Relaxed surfaces of CsTe8Rh48 (P4mm)

Miller indices refer to the conventional cell with roughly a = 5.4 Å, c = 34.0 Å. A slab's termination, or an adsorbate's site, needn't be the most stable one. Unless it was free, the lattice is the bulk crystal's, which may come from another functional.

A (101) slab (2 Cs, 96 Rh and 16 Te atoms), relaxed in r2SCAN+rVV10 with the first 47 atoms held:
114
Lattice="5.4149 0 0 0 34.1297 0 0 0 28.8262" pbc="T T F"
Te 0 24.093 12.186
Rh 0 8.968 12.498
Rh 2.707 8.966 12.498
Rh 1.354 18.447 12.65
Rh 4.061 18.447 12.65
Te 2.707 26.735 12.611
Rh 1.353 3.198 12.941
Rh 4.062 3.198 12.941
Rh 0 12.672 13.093
Rh 2.707 12.673 13.093
Rh 1.354 22.144 13.244
Rh 4.061 22.144 13.244
Te 0 30.159 13.161
Rh 1.354 6.898 13.536
Rh 4.061 6.898 13.536
Rh 0 16.375 13.688
Rh 2.707 16.378 13.689
Te 0 1.26 14.001
Rh 1.354 10.61 14.133
Rh 4.061 10.61 14.133
Rh 1.359 28.244 14.219
Rh 4.056 28.244 14.219
Rh 0 20.074 14.283
Rh 2.707 20.067 14.281
Rh 0 4.841 14.577
Rh 2.707 4.846 14.578
Rh 1.354 14.305 14.726
Rh 4.061 14.305 14.726
Te 2.707 23.663 14.859
Rh 0 8.536 15.171
Rh 2.707 8.539 15.171
Rh 1.354 18.018 15.323
Rh 4.061 18.018 15.323
Te 0 26.343 15.29
Rh 1.353 2.768 15.616
Rh 4.062 2.768 15.616
Rh 0 12.243 15.766
Rh 2.707 12.242 15.766
Te 2.707 29.729 15.834
Rh 1.354 21.715 15.917
Rh 4.061 21.715 15.917
Rh 1.354 6.469 16.21
Rh 4.061 6.469 16.21
Cs 0 32.323 16.251
Rh 0 15.949 16.362
Rh 2.707 15.944 16.361
Te 2.707 0.83 16.675
Te 0 3.488 8.083
Rh 1.371 7.785 8.354
Rh 4.044 7.785 8.354
Rh 1.353 11.451 8.941
Rh 4.062 11.451 8.941
Rh 0 5.766 9.211
Rh 2.707 5.765 9.302
Rh 1.353 15.142 9.529
Rh 4.062 15.142 9.529
Rh 0 9.416 9.844
Rh 2.707 9.418 9.841
Te 2.707 30.116 10.024
Rh 1.37 18.854 10.114
Rh 4.045 18.854 10.114
Rh 1.357 3.702 10.252
Rh 4.058 3.702 10.252
Rh 0 13.108 10.42
Rh 2.707 13.107 10.429
Cs 0 33.008 10.481
Rh 1.379 22.506 10.661
Rh 4.036 22.506 10.661
Rh 1.348 7.341 10.92
Rh 4.067 7.341 10.92
Rh 0 16.808 11.011
Rh 2.707 16.804 10.998
Te 2.707 1.716 11.219
Rh 1.355 11.039 11.488
Rh 4.06 11.039 11.488
Rh 1.289 28.671 11.532
Rh 4.126 28.671 11.532
Rh 0 20.5 11.58
Rh 2.707 20.51 11.624
Rh 0 5.26 11.944
Rh 2.707 5.245 11.952
Rh 1.355 14.737 12.078
Rh 4.06 14.737 12.078
Rh 1.351 10.169 16.816
Rh 4.064 10.169 16.816
Rh 0 19.642 16.937
Rh 2.707 19.627 16.93
Rh 1.388 27.725 16.965
Rh 4.027 27.725 16.965
Rh 2.707 4.441 17.204
Rh 0 4.466 17.172
Rh 1.352 13.875 17.415
Rh 4.063 13.875 17.415
Rh 0 8.121 17.71
Rh 2.707 8.12 17.699
Te 0 23.181 17.665
Te 2.707 25.698 17.943
Rh 1.353 17.573 17.979
Rh 4.062 17.573 17.979
Rh 1.316 2.454 18.174
Rh 4.099 2.454 18.174
Rh 0 11.833 18.303
Rh 2.707 11.829 18.304
Rh 1.361 21.215 18.617
Rh 4.054 21.215 18.617
Te 0 28.829 18.818
Rh 0 15.535 18.906
Rh 2.707 15.546 18.89
Rh 0 19.14 19.481
Rh 2.707 19.09 19.559
Rh 1.404 26.906 19.696
Rh 4.011 26.906 19.696
Te 2.707 21.341 20.79
Te 0 25.26 20.936

A (113) slab (3 Cs, 144 Rh and 24 Te atoms), relaxed in r2SCAN+rVV10 with the first 102 atoms held:
171
Lattice="7.6579 0 0 3.8289 35.6014 0 0 0 32.0547" pbc="T T F"
Cs 3.829 33.045 12.764
Rh 1.914 4.023 12.985
Rh 5.743 4.023 12.985
Rh 1.915 9.965 12.987
Rh 5.743 9.965 12.987
Rh 1.914 15.907 12.99
Rh 5.743 15.907 12.99
Rh 3.829 28.309 13.181
Rh 7.658 28.314 13.166
Rh 3.829 5.79 13.587
Rh 7.658 5.789 13.587
Rh 3.829 11.736 13.591
Rh 7.658 11.736 13.591
Rh 3.829 17.685 13.596
Rh 7.658 17.685 13.597
Te 5.743 29.941 13.729
Te 9.572 29.941 13.729
Rh 1.913 1.624 14.189
Rh 5.744 1.624 14.189
Rh 1.914 7.566 14.192
Rh 5.743 7.566 14.192
Rh 1.915 13.508 14.195
Rh 5.743 13.508 14.195
Rh 5.743 19.444 14.196
Rh 9.572 19.444 14.196
Te 3.829 26.042 14.422
Te 7.658 26.077 14.434
Rh 3.829 3.411 14.798
Rh 7.658 3.413 14.799
Rh 3.829 9.347 14.799
Rh 7.658 9.347 14.8
Rh 3.829 15.286 14.801
Rh 7.658 15.285 14.801
Rh 3.829 21.229 14.804
Rh 7.658 21.229 14.804
Rh 5.736 27.694 14.985
Rh 9.58 27.694 14.985
Rh 1.914 5.172 15.399
Rh 5.744 5.172 15.399
Rh 1.914 11.12 15.404
Rh 5.743 11.12 15.404
Rh 1.914 17.067 15.408
Rh 5.744 17.067 15.408
Te 5.743 22.891 15.371
Te 9.572 22.891 15.371
Te 5.743 34.956 15.438
Te 9.572 34.956 15.438
Rh 3.829 1.006 16.002
Rh 7.658 1.007 16.001
Rh 3.829 6.95 16.005
Rh 7.658 6.95 16.005
Rh 3.829 12.89 16.007
Rh 7.658 12.89 16.007
Rh 3.829 18.833 16.01
Rh 7.658 18.833 16.01
Cs 7.658 31.81 16.389
Rh 1.914 2.788 16.609
Rh 5.743 2.788 16.609
Rh 1.914 8.73 16.612
Rh 5.743 8.73 16.612
Rh 1.914 14.672 16.614
Rh 5.743 14.672 16.614
Rh 5.743 20.611 16.616
Rh 9.572 20.611 16.616
Rh 3.829 27.078 16.79
Rh 7.658 27.074 16.805
Rh 3.829 4.554 17.211
Rh 7.658 4.554 17.211
Rh 3.829 10.5 17.215
Rh 7.658 10.501 17.215
Rh 3.829 16.449 17.221
Rh 7.658 16.45 17.22
Te 5.743 28.706 17.353
Te 9.572 28.706 17.353
Rh 1.915 0.389 17.814
Rh 5.742 0.389 17.814
Rh 1.914 6.33 17.816
Rh 5.743 6.33 17.816
Rh 1.914 12.272 17.819
Rh 5.744 12.272 17.819
Rh 5.743 18.208 17.82
Rh 9.572 18.208 17.82
Te 7.658 24.806 18.046
Te 3.829 24.842 18.059
Rh 3.829 2.177 18.423
Rh 7.658 2.175 18.423
Rh 3.829 8.112 18.424
Rh 7.658 8.112 18.424
Rh 3.829 14.05 18.425
Rh 7.658 14.051 18.425
Rh 3.829 19.993 18.428
Rh 7.658 19.993 18.429
Rh 5.751 26.458 18.61
Rh 9.565 26.458 18.61
Rh 1.915 3.936 19.023
Rh 5.743 3.936 19.023
Rh 1.914 9.884 19.028
Rh 5.743 9.884 19.028
Rh 1.915 15.832 19.032
Rh 5.743 15.832 19.032
Te 5.743 21.655 18.995
Te 9.572 21.655 18.995
Te 1.896 2.444 7.819
Te 5.762 2.444 7.819
Cs 7.658 34.839 8.644
Rh 3.829 3.754 8.781
Rh 7.658 3.802 8.774
Rh 7.658 30.023 9.43
Rh 1.925 5.386 9.468
Rh 5.733 5.386 9.468
Rh 3.829 30.053 9.464
Te 5.758 31.606 9.806
Te 9.557 31.606 9.806
Rh 3.829 7.067 10.102
Rh 7.658 7.06 10.1
Rh 1.911 2.921 10.446
Rh 5.747 2.921 10.446
Rh 1.914 8.785 10.693
Rh 5.744 8.785 10.693
Te 3.829 27.78 10.663
Te 7.658 27.752 10.656
Rh 3.829 4.661 11.178
Rh 7.658 4.662 11.182
Rh 3.829 10.551 11.273
Rh 7.658 10.552 11.272
Rh 5.753 29.332 11.252
Rh 9.562 29.332 11.252
Te 1.914 0.659 11.716
Te 5.744 0.659 11.716
Rh 1.914 6.422 11.818
Rh 5.744 6.422 11.818
Rh 1.915 12.33 11.879
Rh 5.743 12.33 11.879
Rh 3.829 2.269 12.344
Rh 7.658 2.267 12.353
Rh 3.829 8.198 12.427
Rh 7.658 8.198 12.426
Rh 3.829 14.108 12.475
Rh 7.658 14.108 12.475
Rh 3.829 5.744 19.539
Rh 7.658 5.744 19.539
Rh 3.829 11.655 19.611
Rh 7.658 11.656 19.611
Rh 3.829 17.608 19.643
Rh 7.658 17.608 19.643
Rh 1.914 7.522 20.134
Rh 5.743 7.522 20.134
Rh 1.914 13.428 20.21
Rh 5.743 13.428 20.21
Rh 5.743 19.379 20.292
Rh 9.572 19.379 20.292
Rh 3.829 9.3 20.739
Rh 7.658 9.3 20.739
Rh 3.829 15.173 20.78
Rh 7.658 15.173 20.78
Rh 1.914 11.068 21.337
Rh 5.743 11.068 21.337
Rh 1.914 16.942 21.409
Rh 5.744 16.942 21.409
Rh 3.829 12.819 21.935
Rh 7.658 12.819 21.935
Rh 3.829 18.691 22.114
Rh 7.658 18.691 22.114
Rh 1.914 14.581 22.533
Rh 5.743 14.581 22.533
Te 5.743 20.22 22.826
Te 9.572 20.22 22.826
Rh 3.829 16.265 23.118
Rh 7.658 16.265 23.119
Rh 5.743 17.824 23.827
Rh 9.572 17.824 23.827

A (111) slab (3 Cs, 144 Rh and 24 Te atoms), relaxed in r2SCAN+rVV10 with the first 69 atoms held:
171
Lattice="7.6579 0 0 3.8289 33.9142 0 0 0 28.2056" pbc="T T F"
Te 1.914 1.916 11.994
Te 5.743 1.916 11.994
Rh 5.744 18.781 11.984
Rh 9.572 18.781 11.984
Rh 3.829 3.651 12.191
Rh 7.658 3.65 12.193
Rh 3.829 20.634 12.195
Rh 7.658 20.635 12.195
Rh 1.914 5.52 12.404
Rh 5.743 5.52 12.404
Rh 5.743 22.501 12.407
Rh 9.572 22.501 12.407
Rh 3.829 7.374 12.615
Rh 7.658 7.374 12.615
Rh 1.914 9.239 12.827
Rh 5.743 9.239 12.827
Te 3.829 26.942 12.911
Te 7.658 26.905 12.907
Rh 3.829 11.109 13.039
Rh 7.658 11.109 13.039
Rh 5.751 28.639 13.104
Rh 9.565 28.639 13.104
Rh 1.914 12.97 13.25
Rh 5.743 12.97 13.25
Rh 3.829 14.828 13.461
Rh 7.658 14.828 13.462
Cs 3.829 32.96 13.595
Rh 1.914 16.698 13.674
Rh 5.743 16.698 13.674
Rh 3.829 18.565 13.887
Rh 7.658 18.565 13.886
Rh 1.913 3.434 14.094
Rh 5.744 3.434 14.094
Rh 5.743 20.411 14.096
Rh 9.572 20.411 14.096
Rh 3.829 5.309 14.307
Rh 7.658 5.312 14.307
Rh 3.829 22.285 14.309
Rh 7.658 22.285 14.309
Rh 1.914 7.158 14.517
Rh 5.744 7.158 14.517
Te 5.743 24.03 14.507
Te 9.572 24.03 14.507
Rh 3.829 9.025 14.729
Rh 7.658 9.025 14.729
Rh 1.914 10.893 14.941
Rh 5.743 10.893 14.941
Rh 3.829 28.422 15.014
Rh 7.658 28.424 14.999
Rh 3.829 12.752 15.152
Rh 7.658 12.752 15.153
Te 5.743 30.134 15.201
Te 9.572 30.134 15.201
Rh 1.914 14.612 15.364
Rh 5.744 14.612 15.364
Rh 3.829 16.478 15.576
Rh 7.658 16.479 15.576
Te 1.914 1.484 15.799
Te 5.743 1.484 15.799
Rh 5.743 18.349 15.788
Rh 9.573 18.349 15.788
Rh 3.829 3.218 15.997
Rh 7.658 3.218 15.995
Rh 3.829 20.203 15.999
Rh 7.658 20.202 15.999
Rh 1.914 5.088 16.208
Rh 5.743 5.088 16.208
Rh 5.743 22.069 16.211
Rh 9.572 22.069 16.211
Te 1.901 2.785 7.778
Te 5.757 2.785 7.778
Rh 3.829 4.301 8.398
Rh 7.658 4.332 8.386
Rh 1.922 6.045 8.707
Rh 5.736 6.045 8.707
Te 7.658 27.343 8.794
Te 3.829 27.357 8.807
Rh 7.658 7.847 8.95
Rh 3.829 7.851 8.95
Rh 5.75 28.931 9.08
Rh 9.565 28.931 9.08
Rh 1.914 9.68 9.161
Rh 5.744 9.68 9.161
Cs 7.658 33.685 9.239
Rh 3.829 11.529 9.352
Rh 7.658 11.53 9.352
Rh 1.914 13.391 9.563
Rh 5.743 13.391 9.563
Rh 3.829 15.251 9.775
Rh 7.658 15.251 9.775
Rh 5.743 17.092 9.995
Rh 9.572 17.092 9.995
Rh 1.913 3.847 10.216
Rh 5.744 3.847 10.216
Rh 3.829 18.932 10.192
Rh 7.658 18.932 10.192
Rh 5.743 20.776 10.364
Rh 9.572 20.776 10.364
Te 5.744 24.221 10.403
Te 9.572 24.221 10.403
Rh 3.829 5.731 10.522
Rh 7.658 5.732 10.524
Rh 3.829 22.563 10.517
Rh 7.658 22.562 10.517
Rh 1.914 7.604 10.751
Rh 5.744 7.604 10.751
Rh 3.829 9.473 10.969
Rh 7.658 9.473 10.968
Rh 3.829 28.748 11.045
Rh 7.658 28.714 11.045
Rh 1.914 11.332 11.164
Rh 5.744 11.332 11.164
Te 5.756 30.408 11.169
Te 9.56 30.408 11.169
Rh 3.829 13.185 11.368
Rh 7.658 13.185 11.368
Rh 1.914 15.037 11.586
Rh 5.743 15.037 11.586
Rh 3.829 16.896 11.809
Rh 7.658 16.896 11.809
Rh 3.829 6.979 16.386
Rh 7.658 6.98 16.386
Rh 1.915 8.811 16.609
Rh 5.743 8.811 16.609
Rh 3.829 10.674 16.819
Rh 7.658 10.674 16.819
Te 3.829 26.612 16.861
Te 7.658 26.632 16.867
Rh 1.914 12.536 17.026
Rh 5.743 12.536 17.026
Rh 5.739 28.304 17.069
Rh 9.577 28.304 17.069
Rh 3.829 14.395 17.242
Rh 7.658 14.395 17.242
Rh 1.914 16.254 17.453
Rh 5.743 16.254 17.453
Rh 3.829 18.082 17.635
Rh 7.658 18.082 17.635
Cs 7.658 32.445 17.829
Rh 1.914 3.152 17.88
Rh 5.744 3.152 17.88
Rh 5.743 19.957 17.861
Rh 9.572 19.957 17.861
Rh 3.829 4.929 17.992
Rh 7.658 4.927 17.99
Rh 1.915 6.755 18.209
Rh 5.743 6.755 18.209
Rh 3.829 21.823 18.156
Rh 7.658 21.823 18.156
Rh 3.829 8.62 18.422
Rh 7.658 8.621 18.422
Te 5.743 23.476 18.506
Te 9.572 23.476 18.506
Rh 1.914 10.475 18.624
Rh 5.743 10.475 18.624
Rh 3.829 12.329 18.833
Rh 7.658 12.329 18.833
Rh 1.914 14.18 19.047
Rh 5.743 14.18 19.047
Rh 3.829 27.942 19.033
Rh 7.658 27.975 19.03
Rh 3.829 16.029 19.264
Rh 7.658 16.029 19.264
Te 5.729 29.496 19.447
Te 9.587 29.496 19.447
Rh 5.743 17.89 19.468
Rh 9.572 17.89 19.468
Rh 3.829 19.67 19.672
Rh 7.658 19.671 19.672
Rh 5.743 21.356 20.018
Rh 9.572 21.356 20.018
